Relaxed structures: Tl3Lu on amorphous ZrO2

The learned potential PET-MAD made the oxide and the electrode by melting and quenching. DFT then relaxed the atoms toward forces of 0.1 eV/Å.

A periodic stack of oxide and electrode (Lu11O84Tl31Zr42), relaxed in r2SCAN:
168
Lattice="10.5 0 0 0 10.5 0 0 0 27.3066" pbc="T T T"
Zr 3.765 0.282 0.196
Zr 6.419 8.878 0.216
Zr 7.623 2.197 0.363
Zr 3.324 3.736 0.468
O 7.178 4.296 0.896
O 9.959 5.303 0.915
O 5.507 7.063 0.854
O 6.763 0.314 0.983
O 1.94 0.183 1.207
O 1.535 3.071 1.187
O 9.497 2.805 1.259
Zr 9.387 7.167 1.259
O 4.282 1.942 1.499
O 2.257 7.835 1.534
O 4.66 9.389 1.49
O 7.84 8.623 1.767
O 10.075 0.309 1.854
O 3.668 5.129 1.916
Zr 4.012 7.528 2.25
O 7.45 2.112 2.539
Zr 8.143 10.444 2.537
Zr 8.441 4.181 2.599
Zr 0.645 2.093 2.663
Zr 1.399 9.317 2.67
O 10.318 8.094 2.887
O 8.558 6.23 3.023
Zr 5.333 1.57 3.198
O 10.071 3.417 3.719
O 3.09 8.94 3.764
O 6.504 10.49 3.821
O 2.266 2.991 3.939
O 5.422 3.408 3.896
Zr 3.593 4.615 3.896
O 0.965 0.46 3.996
O 4.807 6.537 3.976
O 2.187 5.915 4.422
Zr 9.146 7.533 4.54
O 8.915 9.842 4.453
O 7.82 4.142 4.591
O 4.08 0.978 4.731
O 7.326 7.911 5.365
O 0.535 8.414 5.577
Zr 3.397 9.811 5.621
Zr 9.658 3.983 5.727
O 9.925 6.066 5.661
Zr 7.128 10.095 5.727
Zr 5.35 7.181 5.777
Zr 10.499 10.448 5.827
Zr 6.314 3.663 5.9
O 3.975 3.768 5.868
Zr 2.378 2.61 5.977
Zr 1.512 6.573 6.112
O 3.317 7.637 6.243
O 5.309 9.297 6.185
O 6.797 1.574 6.297
O 10.115 1.979 6.259
O 1.94 0.523 6.432
O 1.19 4.236 6.358
O 5.944 5.517 6.548
O 8.769 10.258 6.996
O 8.183 3.741 7.07
Lu 8.462 1.761 7.776
Tl 3.791 0.145 8.921
Tl 4.189 3.324 9.133
Tl 1.279 8.226 9.266
Tl 1.6 5.193 9.364
Tl 6.748 5.47 9.548
Tl 10.428 0.935 10.415
Tl 6.473 9.181 10.549
Tl 4.068 7.469 10.635
Tl 7.513 2.519 10.679
Tl 9.514 5.348 11.345
Lu 2.01 3.161 11.682
Tl 4.68 1.453 11.829
Lu 2.163 9.891 11.8
Tl 9.696 8.44 11.86
Tl 4.576 4.876 12.118
Lu 7.815 0.188 12.837
Tl 1.792 6.588 12.756
Tl 9.846 2.591 13.036
Lu 7.033 6.977 13.072
Lu 6.797 3.418 13.502
Tl 4.876 9.225 13.494
Tl 0.269 10.235 14.366
Lu 3.041 1.268 14.651
Lu 3.594 5.02 15.089
Tl 8.952 5.34 15.05
Lu 2.51 8.393 15.223
Tl 6.021 1.155 15.333
Tl 7.863 8.964 15.391
Tl 1.067 3.46 15.458
Lu 8.945 1.657 15.935
Tl 5.418 7.178 15.976
Tl 6.248 4.063 16.473
Tl 0.942 6.335 16.871
Tl 4.338 9.91 17.134
Tl 10.467 9.248 17.644
Tl 1.721 1.259 17.739
Tl 9.624 3.83 17.967
Tl 7.161 0.328 18.064
Tl 2.933 4.346 18.216
Tl 7.989 7.003 18.176
Lu 4.613 1.873 19.494
O 1.636 7.061 20.029
Zr 0.509 5.468 20.421
O 5.121 3.618 20.559
O 7.584 8.657 20.805
O 7.879 2.192 20.851
O 9.338 6.325 20.862
O 3.415 9.336 20.936
Zr 7.437 0.065 21.082
O 3.161 1.993 21.106
O 0.916 3.512 21.097
O 9.647 0.27 21.243
O 5.52 0.816 21.224
Zr 2.759 7.547 21.496
Zr 9.826 2.39 21.55
Zr 3.172 3.958 21.716
Zr 6.649 3.506 21.844
O 4.117 6.081 21.86
Zr 8.072 7.208 22.096
Zr 3.736 0.333 22.174
O 6.894 5.437 22.309
O 1.619 5.652 22.329
O 8.961 3.959 22.394
O 6.164 7.791 22.938
O 1.504 8.528 22.88
Zr 0.014 10.035 22.901
O 1.815 0.589 23.165
O 4.85 3.991 23.171
O 9.195 8.549 23.191
O 7.143 10.47 23.349
O 9.718 1.53 23.473
Zr 5.291 6.089 23.605
O 7.097 2.669 23.735
O 2.305 3.511 23.738
O 3.99 9.265 23.662
O 4.223 1.476 23.945
O 8.56 6.433 24.169
Zr 8.476 4.411 24.285
Zr 1.627 5.391 24.431
Zr 5.92 9.136 24.418
O 3.295 6.665 24.469
Zr 2.236 1.769 24.742
Zr 2.391 8.508 24.711
Zr 8.205 1.011 24.821
Zr 5.291 2.909 24.957
O 10.361 4.667 25.047
O 6.545 4.852 24.969
O 10.207 9.939 24.996
O 0.78 7.247 25.1
Zr 9.295 7.98 25.295
O 5.749 7.279 25.447
O 7.596 9.341 25.694
O 6.504 1.683 25.994
O 8.656 3.187 26.008
O 2.27 10.138 26.006
O 0.764 1.911 26.148
O 4.987 9.754 26.241
O 3.604 2.071 26.325
O 2.019 4.542 26.398
O 4.826 4.321 26.546
O 8.898 0.803 26.793
Zr 6.339 5.716 26.867
O 8.047 6.987 26.925
Zr 0.256 0.051 27.023
Zr 0.073 3.773 26.964
O 10.206 8.556 27.262

A periodic stack of oxide and electrode (Lu11O84Tl31Zr42), relaxed in r2SCAN:
168
Lattice="10.5 0 0 0 10.5 0 0 0 26.7735" pbc="T T T"
O 8.891 4.462 0.032
Zr 1.379 5.655 0.105
Zr 8.123 9.498 0.103
Zr 7.76 2.677 0.215
O 3.884 3.105 0.151
O 4.466 10.283 0.208
Zr 3.723 8.427 0.373
O 0.623 0.798 0.451
Zr 1.99 2.339 0.638
O 8.511 0.857 0.852
O 5.934 1.757 0.927
O 6.472 4.461 1.045
O 4.715 6.729 1.076
O 10.349 6.38 1.287
O 2.169 7.322 1.282
O 6.53 9.092 1.293
O 7.714 6.806 1.404
O 1.731 4.224 1.474
Zr 4.925 3.533 1.852
O 9.235 9.174 1.965
O 3.467 1.416 2.145
Zr 8.806 5.152 2.053
Zr 5.229 0.168 2.165
O 8.472 2.987 2.236
Zr 9.96 0.736 2.302
O 3.969 8.998 2.468
Zr 0.431 7.867 2.571
O 1.029 2.09 2.755
O 3.718 4.864 2.958
Zr 7.523 8.167 3.031
O 0.991 9.898 2.973
Zr 3.911 6.945 3.112
O 10.321 4.617 3.354
O 5.747 2.542 3.454
O 5.959 6.903 3.482
Zr 1.769 4.083 3.593
O 9.315 7.139 3.638
O 6.618 10.047 3.585
Zr 2.364 0.721 3.859
O 1.881 7.146 3.86
O 9.057 1.079 4.113
O 7.727 4.868 4.056
Zr 7.751 2.803 4.184
O 2.932 2.692 4.508
O 4.183 0.379 4.844
O 4.123 6.694 5.209
Lu 9.728 5.27 5.316
O 7.318 8.187 5.265
O 1.449 5.01 5.39
Zr 6.254 6.065 5.374
O 1.165 0.887 5.523
Zr 4.704 2.514 5.509
Zr 6.63 10.159 5.633
O 6.711 1.674 5.678
O 9.22 3.128 5.71
O 5.55 4.29 5.816
Zr 2.172 6.944 5.913
Zr 9.861 1.228 6.097
O 2.432 8.896 6.071
O 0.069 7.201 6.335
O 8.605 10.092 6.421
O 8.049 6.108 6.484
Zr 8.819 7.958 6.781
O 5.34 9.639 7.037
Zr 3.497 10.305 6.957
O 3.932 1.77 7.164
Tl 5.581 7.133 8.455
Tl 10.447 3.239 8.8
Tl 0.555 0.161 9.106
Tl 1.967 5.531 9.257
Tl 4.753 3.388 9.519
Tl 8.433 8.884 9.646
Tl 3.11 8.673 9.713
Tl 8.669 5.678 10.017
Tl 2.127 2.474 11.011
Tl 0.535 7.639 10.996
Tl 5.631 6.894 11.487
Tl 9.318 2.282 11.817
Tl 7.543 10.336 11.996
Tl 6.652 3.831 12.139
Tl 4.61 0.918 12.208
Lu 0.895 10.416 12.347
Lu 0.255 4.901 12.383
Tl 3.292 5.075 12.841
Tl 3.455 8.586 12.9
Tl 8.318 7.279 13.001
Tl 1.747 2.286 14.089
Tl 0.887 7.432 14.265
Lu 7.622 1.876 14.474
Lu 5.923 5.66 14.59
Lu 6.128 9.195 14.652
Tl 9.497 9.847 14.698
Tl 4.673 2.744 14.821
Tl 8.973 4.703 14.81
Lu 2.303 10.212 15.705
Lu 1.884 4.948 15.769
Tl 3.901 7.53 16.014
Tl 10.201 2.268 16.425
Tl 7.795 7.407 16.522
Tl 5.406 0.59 16.921
Tl 4.606 4.662 17.319
Tl 0.419 8.278 17.379
Lu 7.458 3.606 17.554
Lu 8.336 10.385 17.555
Tl 2.708 2.225 17.681
Tl 9.87 5.459 17.912
Lu 2.614 6.781 19.168
O 7.745 0.185 19.573
O 7.326 2.941 19.59
Zr 5.968 1.321 19.727
O 4.621 6.624 20.074
O 2.536 4.888 20.291
O 4.582 2.574 20.654
O 1.084 7.061 20.672
O 7.209 8.196 20.653
O 10.49 3.15 20.823
Zr 4.514 4.659 20.767
O 0.037 10.148 21.02
O 5.153 10.435 21.014
Zr 5.037 8.368 21.072
Zr 8.44 3.432 21.242
O 9.231 5.364 21.169
Zr 8.513 9.826 21.306
Zr 0.825 5.063 21.407
O 6.601 4.855 21.634
Zr 1.591 8.853 21.554
O 2.418 0.265 21.858
Zr 7.766 6.652 21.914
Zr 0.665 1.516 21.997
O 8.874 1.453 21.971
Zr 4.082 1.409 22.413
O 2.37 2.69 22.427
O 9.179 8.108 22.383
O 3.539 8.25 22.501
O 6.214 2.074 22.631
O 4.242 4.806 22.729
O 6.064 7.647 22.829
O 1.917 5.803 23.005
O 7.518 10.031 23.065
O 8.109 3.57 23.334
O 0.368 3.901 23.291
Zr 5.934 4.004 23.646
O 1.032 8.367 23.554
O 0.305 0.796 23.812
O 8.572 6.031 23.797
Zr 7.777 1.456 23.872
O 4.726 0.144 24.043
Zr 2.402 4.049 24.056
Zr 2.774 7.373 24.138
O 4.169 2.796 24.175
Zr 6.058 9.06 24.303
Zr 9.644 7.675 24.354
Zr 9.537 4.319 24.756
O 6.182 5.271 25.12
O 6.468 2.597 25.247
O 0.116 6.175 25.304
O 9.007 2.333 25.353
O 2.886 5.767 25.431
O 4.806 7.838 25.446
Zr 1.065 10.42 25.404
O 7.012 0.089 25.492
O 7.526 7.948 25.501
O 2.6 1.241 25.695
O 2.307 8.772 25.697
O 9.864 9.202 25.749
Zr 4.75 1.47 25.801
O 1.195 3.728 25.796
Zr 6.318 6.448 26.659

A periodic stack of oxide and electrode (Lu11O84Tl31Zr42), relaxed in r2SCAN:
168
Lattice="10.5 0 0 0 10.5 0 0 0 26.3767" pbc="T T T"
O 4.699 2.716 0.046
Zr 7.203 5.879 0.303
Zr 9.098 9.232 0.262
Zr 3.801 7.598 0.403
O 5.074 9.22 0.427
O 2.775 0.653 0.551
Zr 10.038 4.179 0.669
O 8.658 2.478 0.768
O 1.286 2.853 0.935
O 0.143 0.148 1.118
Zr 6.594 2.507 1.076
O 1.008 5.386 1.14
O 5.366 6.485 1.122
O 7.598 7.916 1.052
O 2.145 8.54 1.076
O 10.083 8.019 1.553
O 5.526 0.922 1.669
O 6.484 4.426 1.777
O 8.108 10.315 1.816
O 8.662 5.487 1.877
O 3.451 4.089 1.968
Zr 6.206 9.555 2.146
Zr 1.256 6.973 2.282
Zr 2.196 10.278 2.308
Zr 9.452 1.316 2.571
O 3.383 6.977 2.582
O 9.998 3.386 2.791
Zr 4.747 5.351 2.789
Zr 8.592 7.415 2.929
O 7.546 2.232 3.131
Zr 1.776 3.157 3.051
O 4.035 9.628 3.158
O 0.911 1.077 3.332
O 3.291 1.736 3.355
Zr 7.942 4.247 3.487
O 6.537 8.037 3.476
O 10.386 6.677 3.704
O 1.566 8.713 3.76
O 1.972 5.024 3.855
O 5.845 4.155 4.072
O 6.414 0.088 4.18
O 8.911 8.712 4.44
O 7.941 6.036 4.491
Zr 3.576 7.897 4.565
Zr 4.325 0.675 4.69
O 9.335 1.082 4.663
O 4.554 6.137 4.758
O 1.161 2.992 5.192
Zr 7.44 1.609 5.257
Zr 0.264 7.962 5.303
Zr 6.925 8.839 5.38
O 8.12 3.607 5.488
O 2.591 0.235 5.556
Zr 0.761 0.996 5.602
O 4.893 9.005 5.642
O 5.402 2.144 5.726
O 2.127 7.121 5.746
Zr 1.543 4.965 5.789
Zr 5.089 4.32 5.97
O 10.306 6.123 6.247
Zr 8.245 5.641 6.494
O 0.048 9.643 6.484
O 7.581 10.484 6.536
O 3.231 4.445 6.62
O 7.998 7.748 6.842
O 6.379 5.296 7.039
Lu 8.911 9.472 7.842
Tl 1.039 1.539 8.757
Tl 9.999 4.676 8.928
Tl 4.396 2.313 9.098
Tl 3.342 9.873 9.235
Tl 7.401 3.244 9.421
Tl 6.3 10.248 9.821
Tl 4.656 5.196 10.13
Tl 9.146 0.305 10.64
Tl 9.802 7.743 10.68
Tl 1.538 5.502 10.955
Tl 6.673 7.444 11.164
Tl 10.472 2.834 11.327
Lu 3.625 7.701 11.512
Tl 1.444 9.848 11.641
Lu 2.808 2.126 11.915
Tl 8.543 5.017 11.999
Tl 5.644 3.291 12.264
Tl 5.094 0.145 12.732
Lu 9.742 0.63 13.638
Lu 0.777 7.428 13.587
Tl 3.252 5.104 13.79
Tl 8.072 8.372 13.847
Lu 0.43 3.84 14.105
Lu 6.356 5.656 14.141
Tl 4.541 8.175 14.422
Tl 7.797 2.981 14.624
Tl 2.337 0.129 14.721
Lu 4.505 2.364 15.054
Tl 6.981 0.205 15.43
Tl 9.289 5.975 15.514
Tl 10.255 9.257 16.006
Tl 2.385 7.473 16.49
Tl 10.056 2.019 16.617
Tl 6.755 7.411 16.787
Tl 1.561 4.519 16.877
Tl 4.691 4.947 17.032
Lu 4.809 9.549 17.412
Lu 7.681 4.311 17.604
Tl 5.738 1.864 17.858
Tl 9.514 7.203 18.198
Lu 8.492 10.43 18.366
O 7.632 5.134 19.533
O 4.202 9.498 19.453
O 10.257 10.303 19.671
O 2.69 2.546 19.82
O 1.806 7.936 19.783
Zr 3.675 0.901 20.204
O 0.429 4.794 20.192
O 3.752 5.843 20.154
O 5.75 7.56 20.186
Zr 2.336 4.394 20.317
O 7.822 0.41 20.442
Zr 5.886 5.572 20.602
Zr 3.592 7.817 20.681
Zr 0.181 8.45 20.662
O 8.714 2.926 20.841
Zr 6.272 9.468 20.752
O 5.481 3.594 20.942
Zr 9.134 5.067 21.022
Zr 9.827 1.119 21.18
O 5.356 0.804 21.285
Zr 6.856 2.247 21.392
O 2.572 10.342 21.481
O 9.826 6.961 21.945
O 0.749 2.174 22.055
O 7.298 5.445 22.108
O 4.731 8.865 22.164
O 10.281 9.792 22.186
O 2.423 4.545 22.325
O 2.366 7.682 22.471
O 7.306 8.88 22.47
O 4.891 6.174 22.591
O 8.497 1.143 22.938
O 9.661 4.504 22.997
O 6.815 2.934 23.307
Zr 2.932 9.549 23.291
Zr 0.966 3.551 23.408
Zr 8.849 9.696 23.605
Zr 6.104 4.809 23.753
Zr 3.163 6.087 23.766
Zr 9.93 6.351 23.995
Zr 5.88 8.462 23.974
O 1.18 5.582 24.315
O 4.654 10.313 24.263
O 4.261 4.442 24.433
O 1.651 10.417 24.512
O 3.864 7.915 24.64
Zr 8.176 2.246 24.765
O 2.193 2.683 24.849
O 6.506 6.602 24.822
O 9.81 8.261 24.794
O 7.38 9.251 25.038
O 10.178 2.962 25.135
O 9.423 0.423 25.258
O 7.086 4.046 25.589
O 6.711 1.31 25.721
O 9.152 5.631 25.733
Zr 0.919 1.203 25.826
O 3.086 5.91 25.981
Zr 4.653 0.674 26.076
Zr 3.103 3.876 26.276
